Relaxed structures: Pmmn CuTe(001) on I-43d Cu15Si4(100)

15 cells of CuTe(001) on 2 of Cu15Si4(100), with [100] along [001]; the film is strained by +0.1% and −3.7% in the plane and +1.8% along its normal. The learned potential PET-MAD placed the film on the substrate, for up to three pairs of terminations. DFT then relaxed up to 6 Å on each side of the interface, with the rest of the substrate held and the rest of the film rigid, and the same atoms of each slab alone.

The interface (210 Cu, 40 Si and 60 Te atoms), relaxed in r2SCAN+rVV10:
310
Lattice="9.5915 0 0 0 19.1829 0 0 0 38.4" pbc="T T F"
Si 2.88 1.862 7.153
Cu 1.45 3.809 7.206
Cu 3.342 5.773 7.209
Si 1.917 7.727 7.16
Si 2.88 11.454 7.153
Cu 1.45 13.4 7.206
Cu 3.342 15.365 7.209
Si 1.917 17.318 7.16
Cu 1.123 0.365 7.51
Cu 3.674 9.225 7.51
Cu 1.123 9.957 7.51
Cu 3.674 18.816 7.51
Cu 8.742 2.052 7.872
Cu 5.644 7.538 7.875
Cu 7.195 9.588 7.862
Cu 8.742 11.643 7.872
Cu 5.644 17.129 7.875
Cu 7.195 19.179 7.862
Cu 5.163 1.646 8.009
Cu 9.226 7.943 8.011
Cu 5.163 11.238 8.009
Cu 9.226 17.534 8.011
Cu 6.845 3.504 8.243
Cu 7.543 6.084 8.241
Cu 6.845 13.096 8.243
Cu 7.543 15.675 8.241
Cu 3.465 3.65 8.524
Cu 1.325 5.934 8.519
Cu 3.465 13.242 8.524
Cu 1.325 15.526 8.519
Si 9.147 4.331 8.583
Si 5.239 5.258 8.582
Si 9.147 13.922 8.583
Si 5.239 14.85 8.582
Cu 1.258 2.338 9.121
Cu 3.535 7.247 9.118
Cu 1.258 11.93 9.121
Cu 3.535 16.838 9.118
Si 9.138 0.379 9.45
Cu 3.267 1.063 9.507
Cu 1.529 8.529 9.508
Si 5.248 9.213 9.45
Si 9.138 9.971 9.45
Cu 3.267 10.655 9.507
Cu 1.529 18.12 9.508
Si 5.248 18.804 9.45
Cu 6.863 1.411 9.809
Cu 7.524 8.176 9.809
Cu 6.863 11.002 9.809
Cu 7.524 17.768 9.809
Cu 5.193 3.275 10.167
Cu 9.194 6.316 10.166
Cu 5.193 12.866 10.167
Cu 9.194 15.907 10.166
Cu 7.193 4.795 10.268
Cu 7.193 14.386 10.268
Cu 8.816 2.789 10.425
Cu 5.57 6.802 10.424
Cu 8.816 12.38 10.425
Cu 5.57 16.393 10.424
Cu 1.116 4.441 10.545
Cu 3.68 5.151 10.547
Cu 1.116 14.032 10.545
Cu 3.68 14.742 10.547
Si 2.826 2.835 11.015
Si 1.969 6.758 11.015
Si 2.826 12.427 11.015
Si 1.969 16.35 11.015
Cu 1.275 0.815 11.102
Cu 3.52 8.774 11.1
Cu 1.275 10.407 11.102
Cu 3.52 18.365 11.1
Cu 4.852 1.21 11.435
Cu 9.534 8.38 11.435
Cu 4.852 10.802 11.435
Cu 9.534 17.971 11.435
Cu 8.242 0.831 11.78
Cu 6.146 8.761 11.779
Cu 8.242 10.423 11.78
Cu 6.146 18.352 11.779
Si 6.783 2.821 11.876
Si 7.604 6.772 11.875
Si 6.783 12.412 11.876
Si 7.604 16.363 11.875
Cu 8.514 4.423 12.258
Cu 5.873 5.169 12.258
Cu 8.514 14.014 12.258
Cu 5.873 14.76 12.258
Cu 0.839 2.771 12.497
Cu 3.957 6.821 12.497
Cu 0.839 12.362 12.497
Cu 3.957 16.412 12.497
Cu 2.398 4.796 12.619
Cu 2.398 14.387 12.619
Cu 4.423 3.237 12.74
Cu 0.373 6.355 12.74
Cu 4.423 12.828 12.74
Cu 0.373 15.946 12.74
Cu 2.771 1.321 12.979
Cu 2.025 8.271 12.979
Cu 2.771 10.912 12.979
Cu 2.025 17.862 12.979
Si 0.42 0.414 13.377
Si 4.387 9.152 13.424
Si 0.413 9.995 13.381
Si 4.388 18.765 13.416
Cu 6.375 1.04 13.479
Cu 8.038 8.528 13.479
Cu 6.394 10.611 13.48
Cu 8.045 18.117 13.454
Cu 8.405 2.385 13.775
Cu 5.984 7.269 13.792
Cu 8.419 11.961 13.823
Cu 5.989 16.855 13.8
Cu 6.346 3.688 14.173
Si 0.469 4.389 14.231
Si 4.35 5.216 14.214
Cu 8.032 5.926 14.19
Cu 6.366 13.264 14.154
Si 0.449 13.97 14.233
Si 4.365 14.793 14.2
Cu 8.026 15.514 14.16
Cu 2.038 6.224 14.572
Cu 2.016 15.793 14.573
Cu 2.768 3.479 14.691
Cu 2.793 13.049 14.662
Cu 4.425 1.622 14.838
Cu 4.438 11.187 14.816
Cu 0.386 8.034 14.891
Cu 0.373 17.676 14.914
Cu 2.459 9.554 15.011
Cu 2.463 19.162 15.013
Cu 0.87 1.98 15.094
Cu 0.908 11.566 15.072
Cu 4.017 7.535 15.25
Cu 3.982 17.131 15.155
Cu 8.49 0.407 15.349
Cu 8.563 9.945 15.407
Cu 5.832 9.263 15.477
Cu 5.822 18.864 15.46
Cu 8.268 3.929 15.708
Cu 6.083 5.738 15.705
Cu 8.23 13.554 15.747
Cu 6.109 15.286 15.704
Si 6.751 1.972 15.825
Si 6.805 11.552 15.819
Si 7.629 17.243 15.807
Si 7.651 7.676 15.852
Cu 0.002 15.565 16.136
Cu 4.857 3.63 16.201
Cu 0.021 5.958 16.152
Cu 4.889 13.178 16.175
Cu 3.361 15.085 16.425
Cu 3.295 5.494 16.471
Cu 1.316 13.488 16.54
Cu 1.286 3.829 16.63
Si 1.969 17.15 16.643
Si 2.857 1.921 16.671
Si 1.945 7.597 16.676
Si 2.852 11.519 16.677
Cu 1.113 0.256 16.996
Cu 1.084 9.913 17.045
Cu 3.651 9.228 17.141
Cu 3.7 18.789 17.122
Cu 8.779 2.081 17.238
Cu 8.851 11.615 17.169
Cu 5.649 17.206 17.246
Cu 7.187 0.011 17.434
Cu 5.678 7.696 17.361
Cu 5.159 11.063 17.409
Cu 5.12 1.532 17.5
Cu 7.292 9.626 17.457
Cu 9.272 17.522 17.529
Cu 7.563 6.042 17.623
Cu 9.288 7.981 17.611
Cu 6.799 3.612 17.7
Cu 7.561 15.566 17.655
Cu 6.83 13.113 17.797
Si 5.231 5.398 17.95
Si 5.254 14.902 17.937
Si 9.076 4.322 18.028
Si 9.125 13.87 18.016
Cu 3.415 3.711 18.192
Cu 1.384 5.791 18.196
Cu 3.435 13.367 18.182
Cu 1.381 15.364 18.228
Cu 3.57 16.575 18.336
Cu 3.548 7.005 18.375
Cu 1.349 2.254 18.536
Cu 1.294 12.069 18.507
Te 9.093 0.354 19.125
Te 9.319 8.325 20.366
Te 6.214 8.374 20.372
Te 2.954 8.483 20.445
Te 6.089 12.261 20.415
Te 9.177 12.184 20.507
Te 6.052 16.268 20.548
Te 6.044 0.794 20.627
Te 2.661 4.525 20.572
Te 2.941 12.359 20.585
Te 9.135 16.217 20.594
Te 2.438 0.745 20.71
Te 6.053 4.433 20.656
Te 2.693 16.152 20.708
Te 9.098 4.384 20.773
Cu 6.164 10.316 22.115
Cu 6.244 14.235 22.131
Cu 5.934 6.471 22.177
Cu 2.988 6.551 22.206
Cu 9.162 10.231 22.213
Cu 9.01 14.167 22.215
Cu 9.264 6.487 22.266
Cu 2.968 10.405 22.255
Cu 2.638 2.645 22.394
Cu 5.97 2.594 22.444
Cu 2.804 14.194 22.365
Cu 2.516 17.996 22.428
Cu 6.097 18.098 22.369
Cu 9.196 18.076 22.36
Cu 4.279 0.726 22.592
Cu 9.249 2.731 22.61
Cu 1.335 8.416 22.613
Cu 7.708 0.806 22.702
Cu 7.533 8.349 22.69
Cu 4.562 8.459 22.659
Cu 1.089 12.285 22.678
Cu 4.558 16.104 22.727
Cu 4.344 4.534 22.828
Cu 4.752 12.314 22.789
Cu 1.057 0.771 22.929
Cu 7.522 12.239 22.879
Cu 0.935 16.051 22.927
Cu 7.635 16.158 22.923
Cu 7.38 4.575 23.019
Cu 1.419 4.656 22.983
Te 1.298 10.336 24.329
Te 4.465 6.541 24.438
Te 4.538 10.343 24.392
Te 7.709 10.263 24.44
Te 4.437 14.227 24.443
Te 4.341 18.05 24.399
Te 4.336 2.564 24.494
Te 1.244 6.644 24.471
Te 7.669 6.561 24.487
Te 1.219 14.093 24.489
Te 7.614 14.181 24.531
Te 7.588 18.132 24.549
Te 7.553 2.601 24.609
Te 1.134 17.997 24.633
Te 1.214 2.7 24.674
Te 2.817 0.758 27.827
Te 6.015 0.758 27.827
Te 9.212 0.758 27.827
Te 2.817 4.594 27.827
Te 6.015 4.594 27.827
Te 9.212 4.594 27.827
Te 2.817 8.431 27.827
Te 6.015 8.431 27.827
Te 9.212 8.431 27.827
Te 2.817 12.268 27.827
Te 6.015 12.268 27.827
Te 9.212 12.268 27.827
Te 2.817 16.104 27.827
Te 6.015 16.104 27.827
Te 9.212 16.104 27.827
Cu 2.827 2.675 29.54
Cu 6.024 2.675 29.54
Cu 9.221 2.675 29.54
Cu 2.827 6.512 29.54
Cu 6.024 6.512 29.54
Cu 9.221 6.512 29.54
Cu 2.827 10.348 29.54
Cu 6.024 10.348 29.54
Cu 9.221 10.348 29.54
Cu 2.827 14.185 29.54
Cu 6.024 14.185 29.54
Cu 9.221 14.185 29.54
Cu 2.827 18.021 29.54
Cu 6.024 18.021 29.54
Cu 9.221 18.021 29.54
Cu 1.225 0.753 30.018
Cu 4.422 0.753 30.018
Cu 7.619 0.753 30.018
Cu 1.225 4.59 30.018
Cu 4.422 4.59 30.018
Cu 7.619 4.59 30.018
Cu 1.225 8.426 30.018
Cu 4.422 8.426 30.018
Cu 7.619 8.426 30.018
Cu 1.225 12.263 30.018
Cu 4.422 12.263 30.018
Cu 7.619 12.263 30.018
Cu 1.225 16.099 30.018
Cu 4.422 16.099 30.018
Cu 7.619 16.099 30.018
Te 1.219 2.672 31.739
Te 4.416 2.672 31.739
Te 7.613 2.672 31.739
Te 1.219 6.509 31.739
Te 4.416 6.509 31.739
Te 7.613 6.509 31.739
Te 1.219 10.345 31.739
Te 4.416 10.345 31.739
Te 7.613 10.345 31.739
Te 1.219 14.182 31.739
Te 4.416 14.182 31.739
Te 7.613 14.182 31.739
Te 1.219 18.018 31.739
Te 4.416 18.018 31.739
Te 7.613 18.018 31.739

The strained slab of Pmmn CuTe(001) alone (60 Cu and 60 Te atoms), relaxed in r2SCAN+rVV10:
120
Lattice="9.5915 0 0 0 19.1829 0 0 0 25.6" pbc="T T F"
Te 2.817 0.769 7.232
Te 6.016 0.763 7.232
Te 9.212 0.77 7.231
Te 2.817 4.603 7.232
Te 6.014 4.603 7.231
Te 9.21 4.606 7.234
Te 2.818 8.439 7.231
Te 6.014 8.444 7.232
Te 9.211 8.439 7.234
Te 2.816 12.277 7.231
Te 6.014 12.28 7.235
Te 9.211 12.275 7.233
Te 2.815 16.115 7.231
Te 6.014 16.112 7.235
Te 9.211 16.112 7.231
Cu 2.823 2.685 8.955
Cu 6.017 2.683 8.951
Cu 9.204 2.688 8.954
Cu 2.828 6.521 8.953
Cu 6.007 6.524 8.951
Cu 9.209 6.522 8.957
Cu 2.819 10.358 8.951
Cu 6.011 10.361 8.955
Cu 9.213 10.357 8.955
Cu 2.813 14.195 8.952
Cu 6.012 14.198 8.959
Cu 9.222 14.194 8.953
Cu 2.81 18.035 8.953
Cu 6.017 18.028 8.956
Cu 9.22 18.033 8.95
Cu 1.216 0.772 9.437
Cu 4.419 0.765 9.435
Cu 7.615 0.765 9.436
Cu 1.224 4.605 9.433
Cu 4.422 4.602 9.439
Cu 7.604 4.606 9.437
Cu 1.225 8.438 9.434
Cu 4.414 8.443 9.439
Cu 7.608 8.441 9.436
Cu 1.222 12.274 9.439
Cu 4.412 12.279 9.437
Cu 7.616 12.278 9.436
Cu 1.222 16.114 9.44
Cu 4.404 16.115 9.435
Cu 7.626 16.113 9.434
Te 1.218 2.689 11.147
Te 4.417 2.683 11.149
Te 7.613 2.686 11.149
Te 1.218 6.521 11.147
Te 7.613 6.524 11.149
Te 1.219 10.356 11.149
Te 7.613 10.36 11.148
Te 4.414 14.198 11.149
Te 7.614 14.197 11.147
Te 4.415 18.032 11.148
Te 7.615 18.031 11.148
Te 4.416 6.522 11.151
Te 4.415 10.361 11.15
Te 1.218 14.194 11.151
Te 1.218 18.036 11.15
Te 2.817 0.776 14.389
Te 6.014 0.776 14.389
Te 9.212 0.776 14.389
Te 2.817 4.612 14.389
Te 6.014 4.612 14.389
Te 9.212 4.612 14.389
Te 2.817 8.449 14.389
Te 6.014 8.449 14.389
Te 9.212 8.449 14.389
Te 2.817 12.285 14.389
Te 6.014 12.285 14.389
Te 9.212 12.285 14.389
Te 2.817 16.122 14.389
Te 6.014 16.122 14.389
Te 9.212 16.122 14.389
Cu 2.826 2.693 16.102
Cu 6.024 2.693 16.102
Cu 9.221 2.693 16.102
Cu 2.826 6.529 16.102
Cu 6.024 6.529 16.102
Cu 9.221 6.529 16.102
Cu 2.826 10.366 16.102
Cu 6.024 10.366 16.102
Cu 9.221 10.366 16.102
Cu 2.826 14.203 16.102
Cu 6.024 14.203 16.102
Cu 9.221 14.203 16.102
Cu 2.826 18.039 16.102
Cu 6.024 18.039 16.102
Cu 9.221 18.039 16.102
Cu 1.225 0.771 16.581
Cu 4.422 0.771 16.581
Cu 7.619 0.771 16.581
Cu 1.225 4.608 16.581
Cu 4.422 4.608 16.581
Cu 7.619 4.608 16.581
Cu 1.225 8.444 16.581
Cu 4.422 8.444 16.581
Cu 7.619 8.444 16.581
Cu 1.225 12.281 16.581
Cu 4.422 12.281 16.581
Cu 7.619 12.281 16.581
Cu 1.225 16.117 16.581
Cu 4.422 16.117 16.581
Cu 7.619 16.117 16.581
Te 1.219 2.69 18.302
Te 4.416 2.69 18.302
Te 7.613 2.69 18.302
Te 1.219 6.527 18.302
Te 4.416 6.527 18.302
Te 7.613 6.527 18.302
Te 1.219 10.363 18.302
Te 4.416 10.363 18.302
Te 7.613 10.363 18.302
Te 1.219 14.2 18.302
Te 4.416 14.2 18.302
Te 7.613 14.2 18.302
Te 1.219 18.036 18.302
Te 4.416 18.036 18.302
Te 7.613 18.036 18.302

The interface (210 Cu, 40 Si and 60 Te atoms), relaxed in r2SCAN+rVV10:
310
Lattice="9.5915 0 0 0 19.1829 0 0 0 38.4" pbc="T T F"
Cu 0.243 6 7.107
Cu 0.243 15.591 7.107
Cu 1.523 3.869 7.25
Cu 1.523 13.461 7.25
Si 2.892 1.901 7.259
Cu 3.424 5.871 7.261
Si 1.838 7.703 7.31
Si 2.892 11.492 7.259
Cu 3.424 15.463 7.261
Si 1.838 17.295 7.31
Cu 3.636 9.232 7.583
Cu 3.636 18.823 7.583
Cu 1.166 0.41 7.709
Cu 1.166 10.001 7.709
Cu 7.119 0.099 7.98
Cu 8.754 2.044 7.992
Cu 5.711 7.58 7.976
Cu 9.094 8.127 8.002
Cu 7.119 9.691 7.98
Cu 8.754 11.636 7.992
Cu 5.711 17.171 7.976
Cu 9.094 17.718 8.002
Cu 5.13 1.662 8.146
Cu 5.13 11.253 8.146
Cu 7.585 6.077 8.227
Cu 7.585 15.669 8.227
Cu 6.842 3.484 8.395
Cu 6.842 13.076 8.395
Cu 3.552 3.698 8.586
Cu 3.552 13.289 8.586
Si 9.187 4.338 8.663
Si 5.287 5.309 8.69
Si 9.187 13.929 8.663
Si 5.287 14.901 8.69
Cu 1.745 5.753 8.961
Cu 1.745 15.345 8.961
Cu 1.278 2.455 9.227
Cu 3.595 7.338 9.207
Cu 1.278 12.047 9.227
Cu 3.595 16.93 9.207
Si 9.121 0.395 9.589
Cu 3.218 1.062 9.609
Cu 1.465 8.458 9.616
Si 5.215 9.226 9.568
Si 9.121 9.987 9.589
Cu 3.218 10.653 9.609
Cu 1.465 18.05 9.616
Si 5.215 18.817 9.568
Cu 7.511 8.195 9.907
Cu 7.511 17.786 9.907
Cu 6.818 1.409 9.979
Cu 6.818 11.001 9.979
Cu 9.257 6.401 10.152
Cu 9.257 15.992 10.152
Cu 5.21 3.33 10.315
Cu 5.21 12.922 10.315
Cu 7.248 4.886 10.353
Cu 7.248 14.477 10.353
Cu 8.772 2.782 10.508
Cu 8.772 12.373 10.508
Cu 3.671 5.175 10.645
Cu 5.576 6.818 10.555
Cu 3.671 14.767 10.645
Cu 5.576 16.41 10.555
Cu 0.987 4.431 10.79
Cu 0.987 14.022 10.79
Si 2.822 2.86 11.126
Si 2.822 12.452 11.126
Cu 1.275 0.829 11.191
Si 1.987 6.773 11.179
Cu 3.496 8.788 11.223
Cu 1.275 10.42 11.191
Si 1.987 16.364 11.179
Cu 3.496 18.379 11.223
Cu 4.82 1.223 11.542
Cu 4.82 10.815 11.542
Cu 9.526 8.386 11.562
Cu 9.526 17.977 11.562
Cu 8.251 0.844 11.908
Cu 6.15 8.78 11.895
Cu 8.251 10.435 11.908
Cu 6.15 18.371 11.895
Si 6.785 2.833 12.002
Si 7.633 6.776 11.965
Si 6.785 12.425 12.002
Si 7.633 16.368 11.965
Cu 8.514 4.423 12.377
Cu 5.873 5.169 12.377
Cu 8.514 14.014 12.377
Cu 5.873 14.76 12.377
Cu 0.839 2.771 12.616
Cu 3.957 6.821 12.616
Cu 0.839 12.362 12.616
Cu 3.957 16.412 12.616
Cu 2.398 4.796 12.737
Cu 2.398 14.387 12.737
Cu 4.423 3.237 12.859
Cu 0.373 6.355 12.859
Cu 4.423 12.828 12.859
Cu 0.373 15.946 12.859
Cu 2.788 10.864 13.011
Cu 2.776 1.301 13.054
Cu 2.025 8.28 13.115
Cu 2.033 17.886 13.117
Si 0.405 0.449 13.541
Si 4.39 9.162 13.508
Si 0.405 10.045 13.548
Si 4.394 18.794 13.509
Cu 6.343 1.046 13.598
Cu 8.015 8.551 13.589
Cu 6.363 10.614 13.596
Cu 8.007 18.163 13.601
Cu 8.392 2.315 13.92
Cu 5.964 7.254 13.928
Cu 8.399 11.906 13.92
Cu 5.958 16.851 13.95
Cu 8.018 5.932 14.246
Cu 7.995 15.516 14.235
Cu 6.301 3.629 14.313
Si 0.443 4.384 14.334
Cu 6.332 13.241 14.27
Si 0.428 13.968 14.341
Si 4.331 5.218 14.361
Si 4.329 14.811 14.361
Cu 2.729 12.898 14.62
Cu 2.737 3.378 14.691
Cu 2.032 6.095 14.826
Cu 2.035 15.704 14.806
Cu 0.365 7.996 14.934
Cu 4.42 11.156 14.939
Cu 0.381 17.585 14.933
Cu 4.412 1.595 15.008
Cu 2.309 0.094 15.136
Cu 2.325 9.677 15.099
Cu 3.898 7.595 15.222
Cu 3.88 17.241 15.19
Cu 0.768 2.092 15.371
Cu 0.735 11.686 15.408
Cu 8.567 0.31 15.632
Cu 5.801 9.246 15.601
Cu 8.515 9.888 15.61
Cu 5.83 18.858 15.604
Cu 8.259 3.897 15.765
Cu 6.177 5.641 15.826
Cu 8.21 13.466 15.8
Cu 6.178 15.219 15.845
Si 7.571 7.635 15.923
Si 6.741 11.52 15.939
Si 7.582 17.235 15.937
Si 6.761 1.907 15.957
Cu 4.759 13.246 16.209
Cu 9.464 15.55 16.218
Cu 4.689 3.724 16.291
Cu 9.469 5.994 16.272
Cu 1.607 13.778 16.521
Cu 1.51 4.166 16.624
Si 1.905 7.708 16.737
Si 2.849 11.573 16.732
Si 2.821 2.04 16.811
Cu 3.526 15.458 16.81
Si 1.968 17.284 16.776
Cu 3.399 5.922 16.95
Cu 3.679 9.279 17.122
Cu 3.722 18.892 17.107
Cu 1.118 9.964 17.235
Cu 1.128 0.374 17.285
Cu 5.445 7.539 17.347
Cu 5.499 17.108 17.286
Cu 8.698 1.97 17.416
Cu 8.673 11.496 17.421
Cu 9.278 17.639 17.499
Cu 5.102 1.632 17.64
Cu 9.211 8.116 17.593
Cu 5.107 11.175 17.59
Cu 6.794 3.601 17.678
Cu 7.087 9.504 17.662
Cu 7.142 19.112 17.681
Cu 6.825 13.138 17.826
Cu 7.55 6.112 17.912
Si 9.171 13.846 17.924
Cu 7.573 15.651 17.914
Si 9.113 4.25 17.985
Si 5.282 5.307 18.093
Si 5.307 14.856 18.127
Cu 1.329 15.495 18.191
Cu 3.338 3.829 18.347
Cu 1.176 6.068 18.327
Cu 1.225 12.231 18.31
Cu 3.468 13.356 18.274
Cu 1.192 2.524 18.557
Te 7.577 8.082 20.186
Te 1.323 0.404 20.308
Te 7.736 0.412 20.315
Te 4.439 0.477 20.362
Te 1.454 4.401 20.448
Te 4.376 8.101 20.4
Te 1.305 8.162 20.398
Te 7.569 11.948 20.436
Te 4.43 11.955 20.417
Te 4.496 15.891 20.548
Te 4.64 4.244 20.624
Te 7.851 15.873 20.58
Te 7.74 4.176 20.682
Te 1.391 15.731 20.689
Te 1.264 11.9 20.773
Cu 1.332 2.369 22.095
Cu 4.598 10.003 22.15
Cu 7.451 9.97 22.095
Cu 4.429 6.178 22.235
Cu 7.653 6.199 22.199
Cu 4.63 13.885 22.186
Cu 7.547 13.881 22.172
Cu 7.861 17.824 22.231
Cu 7.927 2.241 22.282
Cu 4.363 2.278 22.276
Cu 1.321 6.349 22.292
Cu 1.443 17.627 22.323
Cu 4.384 17.853 22.276
Cu 1.298 9.948 22.357
Cu 1.373 13.849 22.418
Cu 6.137 0.464 22.478
Cu 9.135 8.139 22.477
Cu 6.02 8.047 22.648
Cu 3.02 8.146 22.736
Cu 9.012 11.915 22.719
Cu 6.093 15.873 22.683
Cu 0.021 0.423 22.754
Cu 2.722 0.471 22.797
Cu 2.75 4.301 22.787
Cu 9.445 4.309 22.753
Cu 3.123 11.941 22.767
Cu 6.072 11.948 22.785
Cu 6.177 4.229 22.862
Cu 9.203 15.744 22.868
Cu 3.122 15.756 22.931
Te 9.163 9.946 24.337
Te 6.145 17.807 24.335
Te 6.136 2.231 24.364
Te 9.404 2.367 24.444
Te 6.081 6.207 24.429
Te 9.248 6.302 24.364
Te 2.891 10.029 24.446
Te 6.045 9.974 24.42
Te 6.1 13.92 24.444
Te 2.944 2.385 24.484
Te 2.895 6.238 24.458
Te 2.946 13.806 24.524
Te 9.263 13.78 24.458
Te 2.956 17.741 24.522
Te 9.336 17.727 24.458
Te 1.31 0.437 27.756
Te 4.508 0.437 27.756
Te 7.705 0.437 27.756
Te 1.31 4.274 27.756
Te 4.508 4.274 27.756
Te 7.705 4.274 27.756
Te 1.31 8.11 27.756
Te 4.508 8.11 27.756
Te 7.705 8.11 27.756
Te 1.31 11.947 27.756
Te 4.508 11.947 27.756
Te 7.705 11.947 27.756
Te 1.31 15.783 27.756
Te 4.508 15.783 27.756
Te 7.705 15.783 27.756
Cu 1.32 2.354 29.469
Cu 4.517 2.354 29.469
Cu 7.714 2.354 29.469
Cu 1.32 6.191 29.469
Cu 4.517 6.191 29.469
Cu 7.714 6.191 29.469
Cu 1.32 10.027 29.469
Cu 4.517 10.027 29.469
Cu 7.714 10.027 29.469
Cu 1.32 13.864 29.469
Cu 4.517 13.864 29.469
Cu 7.714 13.864 29.469
Cu 1.32 17.701 29.469
Cu 4.517 17.701 29.469
Cu 7.714 17.701 29.469
Cu 2.915 0.432 29.948
Cu 6.112 0.432 29.948
Cu 9.309 0.432 29.948
Cu 2.915 4.269 29.948
Cu 6.112 4.269 29.948
Cu 9.309 4.269 29.948
Cu 2.915 8.105 29.948
Cu 6.112 8.105 29.948
Cu 9.309 8.105 29.948
Cu 2.915 11.942 29.948
Cu 6.112 11.942 29.948
Cu 9.309 11.942 29.948
Cu 2.915 15.779 29.948
Cu 6.112 15.779 29.948
Cu 9.309 15.779 29.948
Te 2.909 2.351 31.669
Te 6.106 2.351 31.669
Te 9.303 2.351 31.669
Te 2.909 6.188 31.669
Te 6.106 6.188 31.669
Te 9.303 6.188 31.669
Te 2.909 10.024 31.669
Te 6.106 10.024 31.669
Te 9.303 10.024 31.669
Te 2.909 13.861 31.669
Te 6.106 13.861 31.669
Te 9.303 13.861 31.669
Te 2.909 17.698 31.669
Te 6.106 17.698 31.669
Te 9.303 17.698 31.669
